Relaxed structures from a DFT study of H2O adsorbed on Ru(0001) precovered with 1.3 PhEt per nm²

They can include metastable forms and reference structures, such as a clean host or a free molecule. Learned potentials proposed many of the starting structures, and made any amorphous part.

A slab (C16H22ORu100), relaxed in rev-vdW-DF2 with the first 50 atoms held:
139
Lattice="13.5531 0 0 -6.7765 11.7373 0 0 0 25" pbc="T T F"
Ru 0 1.565 6
Ru 2.711 1.565 6
Ru 5.421 1.565 6
Ru 8.132 1.565 6
Ru 10.842 1.565 6
Ru -1.355 3.912 6
Ru 1.355 3.912 6
Ru 4.066 3.912 6
Ru 6.777 3.912 6
Ru 9.487 3.912 6
Ru -2.711 6.26 6
Ru 0 6.26 6
Ru 2.711 6.26 6
Ru 5.421 6.26 6
Ru 8.132 6.26 6
Ru -4.066 8.607 6
Ru -1.355 8.607 6
Ru 1.355 8.607 6
Ru 4.066 8.607 6
Ru 6.776 8.607 6
Ru -5.421 10.955 6
Ru -2.711 10.955 6
Ru 0 10.955 6
Ru 2.711 10.955 6
Ru 5.421 10.955 6
Ru 1.355 0.782 8.138
Ru 4.066 0.782 8.138
Ru 6.777 0.782 8.138
Ru 9.487 0.782 8.138
Ru 12.198 0.782 8.138
Ru 0 3.13 8.138
Ru 2.711 3.13 8.138
Ru 5.421 3.13 8.138
Ru 8.132 3.13 8.138
Ru 10.843 3.13 8.138
Ru -1.355 5.477 8.138
Ru 1.355 5.477 8.138
Ru 4.066 5.477 8.138
Ru 6.777 5.477 8.138
Ru 9.487 5.477 8.138
Ru -2.711 7.825 8.138
Ru 0 7.825 8.138
Ru 2.711 7.825 8.138
Ru 5.421 7.825 8.138
Ru 8.132 7.825 8.138
Ru -4.066 10.172 8.138
Ru -1.355 10.172 8.138
Ru 1.355 10.172 8.138
Ru 4.066 10.172 8.138
Ru 6.777 10.172 8.138
Ru 2.708 6.258 10.244
Ru -2.712 10.957 10.245
Ru -0.002 1.566 10.29
Ru 2.71 1.563 10.287
Ru 5.428 1.564 10.273
Ru 8.136 1.565 10.281
Ru 10.841 1.566 10.264
Ru -1.357 3.914 10.267
Ru 1.363 3.92 10.279
Ru 4.064 3.911 10.264
Ru 6.775 3.914 10.264
Ru 9.489 3.912 10.271
Ru -2.715 6.26 10.285
Ru 0.005 6.26 10.28
Ru 5.422 6.265 10.274
Ru 8.134 6.256 10.282
Ru -4.059 8.609 10.279
Ru -1.36 8.606 10.286
Ru 1.354 8.605 10.262
Ru 4.071 8.605 10.278
Ru 6.775 8.607 10.271
Ru -5.417 10.956 10.282
Ru 0.005 10.959 10.276
Ru 2.713 10.954 10.272
Ru 5.422 10.956 10.285
Ru 6.828 0.805 12.349
Ru 9.474 0.793 12.332
Ru 12.209 0.795 12.334
Ru -0.023 3.101 12.331
Ru 2.706 3.123 12.343
Ru 5.465 3.138 12.319
Ru 8.129 3.134 12.34
Ru 10.838 3.116 12.338
Ru -1.394 5.468 12.334
Ru 6.81 5.459 12.332
Ru 9.476 5.475 12.34
Ru -0.008 7.82 12.334
Ru 5.47 7.835 12.339
Ru 8.102 7.792 12.331
Ru 1.372 10.192 12.319
Ru 6.754 10.166 12.329
Ru 1.307 0.808 12.355
Ru 4.073 0.817 12.364
Ru 1.303 5.458 12.438
Ru 4.099 5.458 12.364
Ru -2.712 7.776 12.354
Ru 2.709 7.842 12.357
Ru -4.105 10.146 12.411
Ru -1.321 10.158 12.365
Ru 4.068 10.193 12.364
C 2.699 4.752 14.406
C -2.768 9.471 14.429
C -4.002 11.604 14.441
C 4.017 0.609 14.506
C 3.928 5.519 14.499
C 1.357 6.808 14.462
C 3.838 6.956 14.472
C 2.564 7.618 14.498
C -1.505 10.176 14.507
C -1.519 11.615 14.469
C 1.395 5.37 14.588
H -1.467 5.555 14.639
C -4.037 10.161 14.553
H 1.857 0.405 14.73
H 2.761 3.688 14.693
H -2.763 8.404 14.713
O 4.121 10.401 14.72
H 5.014 10.818 14.699
H 3.505 11.17 14.725
H 6.174 0.409 14.759
H 0.423 7.31 14.755
H 4.723 7.536 14.769
H 0.208 3.604 14.896
H 4.816 5.05 14.93
H 2.508 8.619 14.93
H -0.64 9.668 14.942
H 4.012 1.607 14.951
H 8.316 8.437 15.004
H 7.431 9.966 15.007
C -5.164 9.499 15.311
C 0.362 4.59 15.385
C -0.982 5.269 15.599
H -1.684 4.59 16.103
H -0.892 6.185 16.204
H 0.808 4.368 16.375
C -4.983 9.601 16.831
H -4.05 9.112 17.15
H -4.941 10.652 17.155
H 7.735 9.115 17.357

A slab (C16H22ORu100), relaxed in rev-vdW-DF2 with the first 50 atoms held:
139
Lattice="13.5531 0 0 -6.7765 11.7373 0 0 0 25" pbc="T T F"
Ru 0 1.565 6
Ru 2.711 1.565 6
Ru 5.421 1.565 6
Ru 8.132 1.565 6
Ru 10.842 1.565 6
Ru -1.355 3.912 6
Ru 1.355 3.912 6
Ru 4.066 3.912 6
Ru 6.777 3.912 6
Ru 9.487 3.912 6
Ru -2.711 6.26 6
Ru 0 6.26 6
Ru 2.711 6.26 6
Ru 5.421 6.26 6
Ru 8.132 6.26 6
Ru -4.066 8.607 6
Ru -1.355 8.607 6
Ru 1.355 8.607 6
Ru 4.066 8.607 6
Ru 6.776 8.607 6
Ru -5.421 10.955 6
Ru -2.711 10.955 6
Ru 0 10.955 6
Ru 2.711 10.955 6
Ru 5.421 10.955 6
Ru 1.355 0.782 8.138
Ru 4.066 0.782 8.138
Ru 6.777 0.782 8.138
Ru 9.487 0.782 8.138
Ru 12.198 0.782 8.138
Ru 0 3.13 8.138
Ru 2.711 3.13 8.138
Ru 5.421 3.13 8.138
Ru 8.132 3.13 8.138
Ru 10.843 3.13 8.138
Ru -1.355 5.477 8.138
Ru 1.355 5.477 8.138
Ru 4.066 5.477 8.138
Ru 6.777 5.477 8.138
Ru 9.487 5.477 8.138
Ru -2.711 7.825 8.138
Ru 0 7.825 8.138
Ru 2.711 7.825 8.138
Ru 5.421 7.825 8.138
Ru 8.132 7.825 8.138
Ru -4.066 10.172 8.138
Ru -1.355 10.172 8.138
Ru 1.355 10.172 8.138
Ru 4.066 10.172 8.138
Ru 6.777 10.172 8.138
Ru -1.356 3.911 10.242
Ru 5.419 6.261 10.245
Ru -0.004 1.567 10.275
Ru 2.709 1.564 10.264
Ru 5.421 1.561 10.288
Ru 8.136 1.566 10.273
Ru 10.848 1.566 10.275
Ru 1.357 3.915 10.26
Ru 4.073 3.906 10.28
Ru 6.773 3.905 10.273
Ru 9.488 3.912 10.268
Ru -2.712 6.255 10.277
Ru 0.004 6.256 10.272
Ru 2.715 6.262 10.291
Ru 8.128 6.264 10.288
Ru -4.066 8.608 10.285
Ru -1.356 8.611 10.264
Ru 1.354 8.609 10.285
Ru 4.067 8.603 10.279
Ru 6.779 8.603 10.279
Ru -5.421 10.956 10.281
Ru -2.708 10.955 10.268
Ru -0.002 10.955 10.281
Ru 2.709 10.96 10.277
Ru 5.423 10.955 10.278
Ru 12.197 0.738 12.349
Ru 1.388 0.762 12.333
Ru 4.038 0.788 12.335
Ru 9.475 0.754 12.326
Ru 2.716 3.09 12.32
Ru 5.411 3.087 12.343
Ru 8.128 3.112 12.318
Ru 1.358 5.488 12.334
Ru 9.486 5.489 12.341
Ru -2.721 7.859 12.33
Ru 0.009 7.857 12.329
Ru -1.365 10.15 12.336
Ru -4.064 10.178 12.345
Ru 1.369 10.156 12.335
Ru 4.045 10.212 12.334
Ru 6.792 10.218 12.331
Ru 6.781 0.783 12.371
Ru 0.027 3.115 12.369
Ru 10.807 3.102 12.405
Ru -1.351 5.512 12.37
Ru 4.041 5.454 12.369
Ru 6.801 5.458 12.368
Ru 2.661 7.85 12.357
Ru 8.182 7.848 12.354
Ru 5.427 7.876 12.41
C 12.062 2.484 14.45
C 10.856 4.633 14.421
C 4.16 7.069 14.427
C 6.623 7.096 14.441
C -0.217 3.173 14.51
C 10.802 3.187 14.544
C -0.218 4.615 14.481
C 5.413 4.927 14.482
C -1.448 5.359 14.516
C 4.154 5.623 14.512
C 6.66 5.647 14.51
C 5.384 7.836 14.55
H 5.741 0.433 14.749
O 6.702 0.642 14.711
H 12.059 1.42 14.736
H 9.945 5.188 14.704
H 3.227 7.588 14.705
H 7.543 7.632 14.727
H 8.681 2.967 14.845
H 5.424 3.87 14.779
H 0.7 5.139 14.78
H 0.366 11.501 14.762
H 0.637 2.652 14.949
H 3.285 5.121 14.945
H -1.453 6.37 14.931
H 9.598 1.468 14.983
H 7.531 5.168 14.963
H 4.485 9.744 14.951
H 6.253 9.746 15.001
C 9.629 2.543 15.245
C 5.362 9.155 15.288
C 9.674 2.717 16.768
C 5.317 8.968 16.81
H 9.668 3.782 17.046
H 4.417 8.41 17.112
H 8.804 2.236 17.238
H 10.586 2.264 17.187
H 6.196 8.411 17.165
H 5.301 9.942 17.322

A slab (C16H22ORu100), relaxed in rev-vdW-DF2 with the first 50 atoms held:
139
Lattice="13.5531 0 0 -6.7765 11.7373 0 0 0 25" pbc="T T F"
Ru 0 1.565 6
Ru 2.711 1.565 6
Ru 5.421 1.565 6
Ru 8.132 1.565 6
Ru 10.842 1.565 6
Ru -1.355 3.912 6
Ru 1.355 3.912 6
Ru 4.066 3.912 6
Ru 6.777 3.912 6
Ru 9.487 3.912 6
Ru -2.711 6.26 6
Ru 0 6.26 6
Ru 2.711 6.26 6
Ru 5.421 6.26 6
Ru 8.132 6.26 6
Ru -4.066 8.607 6
Ru -1.355 8.607 6
Ru 1.355 8.607 6
Ru 4.066 8.607 6
Ru 6.776 8.607 6
Ru -5.421 10.955 6
Ru -2.711 10.955 6
Ru 0 10.955 6
Ru 2.711 10.955 6
Ru 5.421 10.955 6
Ru 1.355 0.782 8.138
Ru 4.066 0.782 8.138
Ru 6.777 0.782 8.138
Ru 9.487 0.782 8.138
Ru 12.198 0.782 8.138
Ru 0 3.13 8.138
Ru 2.711 3.13 8.138
Ru 5.421 3.13 8.138
Ru 8.132 3.13 8.138
Ru 10.843 3.13 8.138
Ru -1.355 5.477 8.138
Ru 1.355 5.477 8.138
Ru 4.066 5.477 8.138
Ru 6.777 5.477 8.138
Ru 9.487 5.477 8.138
Ru -2.711 7.825 8.138
Ru 0 7.825 8.138
Ru 2.711 7.825 8.138
Ru 5.421 7.825 8.138
Ru 8.132 7.825 8.138
Ru -4.066 10.172 8.138
Ru -1.355 10.172 8.138
Ru 1.355 10.172 8.138
Ru 4.066 10.172 8.138
Ru 6.777 10.172 8.138
Ru 5.42 1.566 10.245
Ru 5.42 10.952 10.243
Ru 0.004 1.561 10.283
Ru 2.713 1.567 10.287
Ru 8.129 1.568 10.288
Ru 10.842 1.56 10.274
Ru -1.357 3.915 10.271
Ru 1.359 3.916 10.29
Ru 4.066 3.907 10.282
Ru 6.778 3.908 10.28
Ru 9.49 3.912 10.287
Ru -2.708 6.259 10.271
Ru -0.003 6.257 10.263
Ru 2.709 6.262 10.281
Ru 5.423 6.261 10.275
Ru 8.132 6.261 10.279
Ru -4.068 8.607 10.265
Ru -1.354 8.603 10.282
Ru 1.357 8.609 10.267
Ru 4.074 8.611 10.275
Ru 6.773 8.607 10.274
Ru -2.705 10.947 10.277
Ru -0.004 10.948 10.276
Ru -5.419 10.957 10.265
Ru 2.711 10.953 10.264
Ru 1.369 0.78 12.332
Ru 9.487 0.788 12.339
Ru 10.817 3.16 12.329
Ru -1.371 5.497 12.331
Ru 1.373 5.497 12.331
Ru 4.049 5.519 12.332
Ru 6.793 5.522 12.331
Ru 9.488 5.48 12.343
Ru -2.715 7.827 12.34
Ru 0.002 7.818 12.339
Ru 2.681 7.801 12.329
Ru 8.169 7.803 12.332
Ru -4.06 10.135 12.322
Ru -1.355 10.112 12.348
Ru 1.339 10.133 12.321
Ru 4.043 0.758 12.369
Ru 6.802 0.761 12.366
Ru 12.197 0.803 12.363
Ru 0.007 3.153 12.358
Ru 2.685 3.159 12.354
Ru 5.425 3.179 12.413
Ru 8.183 3.151 12.355
Ru 5.426 7.781 12.351
Ru 4.022 10.147 12.411
Ru 6.806 10.152 12.368
C 4.197 2.382 14.438
C 6.657 2.381 14.434
C 5.375 9.495 14.432
C 4.069 11.583 14.429
C 5.422 0.226 14.478
C 12.062 0.63 14.506
C 4.171 0.935 14.511
C 6.677 0.932 14.508
C 4.08 10.139 14.548
C 6.614 10.24 14.508
C 6.548 11.682 14.473
C 5.428 3.135 14.556
H 9.916 0.359 14.725
H 3.273 2.91 14.726
H 7.586 2.906 14.717
O 0.017 3.418 14.712
H -0.747 4.041 14.715
H 0.798 4.018 14.671
H 5.419 8.429 14.714
H 0.661 0.514 14.777
H -1.356 10.905 14.772
H 3.299 0.444 14.948
H 12.016 1.63 14.936
H 7.491 9.756 14.943
H 7.544 0.441 14.955
H 4.548 5.047 14.976
H 6.317 5.041 14.989
H 2.928 8.379 14.987
H 1.994 9.875 14.986
C 5.428 4.453 15.294
C 2.968 9.443 15.296
C 5.416 4.267 16.817
C 3.134 9.545 16.817
H 4.523 3.709 17.139
H 4.079 9.082 17.141
H 3.146 10.596 17.145
H 6.303 3.709 17.154
H 5.412 5.24 17.329
H 2.309 9.035 17.335

A slab (C16H22ORu100), relaxed in rev-vdW-DF2 with the first 50 atoms held:
139
Lattice="13.5531 0 0 -6.7765 11.7373 0 0 0 25" pbc="T T F"
Ru 0 1.565 6
Ru 2.711 1.565 6
Ru 5.421 1.565 6
Ru 8.132 1.565 6
Ru 10.842 1.565 6
Ru -1.355 3.912 6
Ru 1.355 3.912 6
Ru 4.066 3.912 6
Ru 6.777 3.912 6
Ru 9.487 3.912 6
Ru -2.711 6.26 6
Ru 0 6.26 6
Ru 2.711 6.26 6
Ru 5.421 6.26 6
Ru 8.132 6.26 6
Ru -4.066 8.607 6
Ru -1.355 8.607 6
Ru 1.355 8.607 6
Ru 4.066 8.607 6
Ru 6.776 8.607 6
Ru -5.421 10.955 6
Ru -2.711 10.955 6
Ru 0 10.955 6
Ru 2.711 10.955 6
Ru 5.421 10.955 6
Ru 1.355 0.782 8.138
Ru 4.066 0.782 8.138
Ru 6.777 0.782 8.138
Ru 9.487 0.782 8.138
Ru 12.198 0.782 8.138
Ru 0 3.13 8.138
Ru 2.711 3.13 8.138
Ru 5.421 3.13 8.138
Ru 8.132 3.13 8.138
Ru 10.843 3.13 8.138
Ru -1.355 5.477 8.138
Ru 1.355 5.477 8.138
Ru 4.066 5.477 8.138
Ru 6.777 5.477 8.138
Ru 9.487 5.477 8.138
Ru -2.711 7.825 8.138
Ru 0 7.825 8.138
Ru 2.711 7.825 8.138
Ru 5.421 7.825 8.138
Ru 8.132 7.825 8.138
Ru -4.066 10.172 8.138
Ru -1.355 10.172 8.138
Ru 1.355 10.172 8.138
Ru 4.066 10.172 8.138
Ru 6.777 10.172 8.138
Ru 10.84 1.565 10.245
Ru -1.358 8.61 10.243
Ru -0.005 1.569 10.281
Ru 2.713 1.565 10.282
Ru 5.419 1.564 10.266
Ru 8.127 1.571 10.277
Ru -1.353 3.907 10.286
Ru 1.357 3.906 10.291
Ru 4.064 3.916 10.262
Ru 6.772 3.916 10.282
Ru 9.479 3.913 10.276
Ru -2.71 6.257 10.266
Ru -0.003 6.256 10.283
Ru 2.712 6.259 10.271
Ru 5.419 6.258 10.271
Ru 8.131 6.263 10.265
Ru -4.065 8.611 10.274
Ru 1.351 8.61 10.274
Ru 4.066 8.605 10.288
Ru 6.778 8.606 10.278
Ru -2.71 10.948 10.276
Ru -5.423 10.954 10.274
Ru -0.003 10.953 10.264
Ru 2.716 10.956 10.289
Ru 5.417 10.955 10.279
Ru 1.401 0.772 12.331
Ru 4.06 0.819 12.331
Ru 6.75 0.819 12.321
Ru 2.723 3.104 12.334
Ru 5.417 3.133 12.338
Ru 8.081 3.162 12.346
Ru -1.361 5.467 12.332
Ru 4.092 5.481 12.331
Ru 6.782 5.479 12.34
Ru 9.451 5.491 12.322
Ru 2.752 7.831 12.328
Ru 5.426 7.823 12.344
Ru 8.1 7.806 12.332
Ru 6.809 10.134 12.331
Ru -4.106 10.193 12.35
Ru 1.361 10.168 12.338
Ru 9.455 0.771 12.368
Ru 12.243 0.756 12.414
Ru 0.038 3.135 12.354
Ru 10.836 3.162 12.367
Ru 1.374 5.458 12.359
Ru -2.741 7.81 12.368
Ru 0.02 7.814 12.361
Ru 4.064 10.117 12.356
Ru -1.349 10.222 12.413
C 10.928 0.078 14.431
C 12.169 2.202 14.44
C -2.606 9.365 14.432
C -0.146 9.469 14.432
C 9.668 0.791 14.508
C 9.689 2.231 14.476
C 10.932 2.954 14.509
C -1.284 7.264 14.473
C -2.57 7.92 14.508
C -0.064 8.024 14.505
C -1.407 10.173 14.55
C 12.2 0.76 14.556
H -0.463 2.735 14.729
H 1.72 4.339 14.67
O 1.594 5.316 14.711
H 2.516 5.665 14.719
H -3.555 9.852 14.715
H 0.759 10.024 14.729
H 4.138 10.749 14.712
H 8.775 2.765 14.771
H -1.228 6.21 14.775
H -3.424 7.395 14.943
H 0.829 7.57 14.936
H 4.413 0.311 14.978
H 8.807 0.29 14.957
H 6.175 0.374 15.003
H 0.74 0.559 14.988
H 10.947 3.954 14.95
H 6.623 10.769 14.984
C 13.335 0.093 15.297
C -1.465 11.483 15.298
C 13.17 0.184 16.82
C -1.482 11.285 16.82
H -2.359 10.696 17.13
H 5.463 11.432 17.145
H -0.419 1.233 17.151
H -0.581 10.751 17.159
H 5.255 0.517 17.338
H -6.319 11.431 17.332
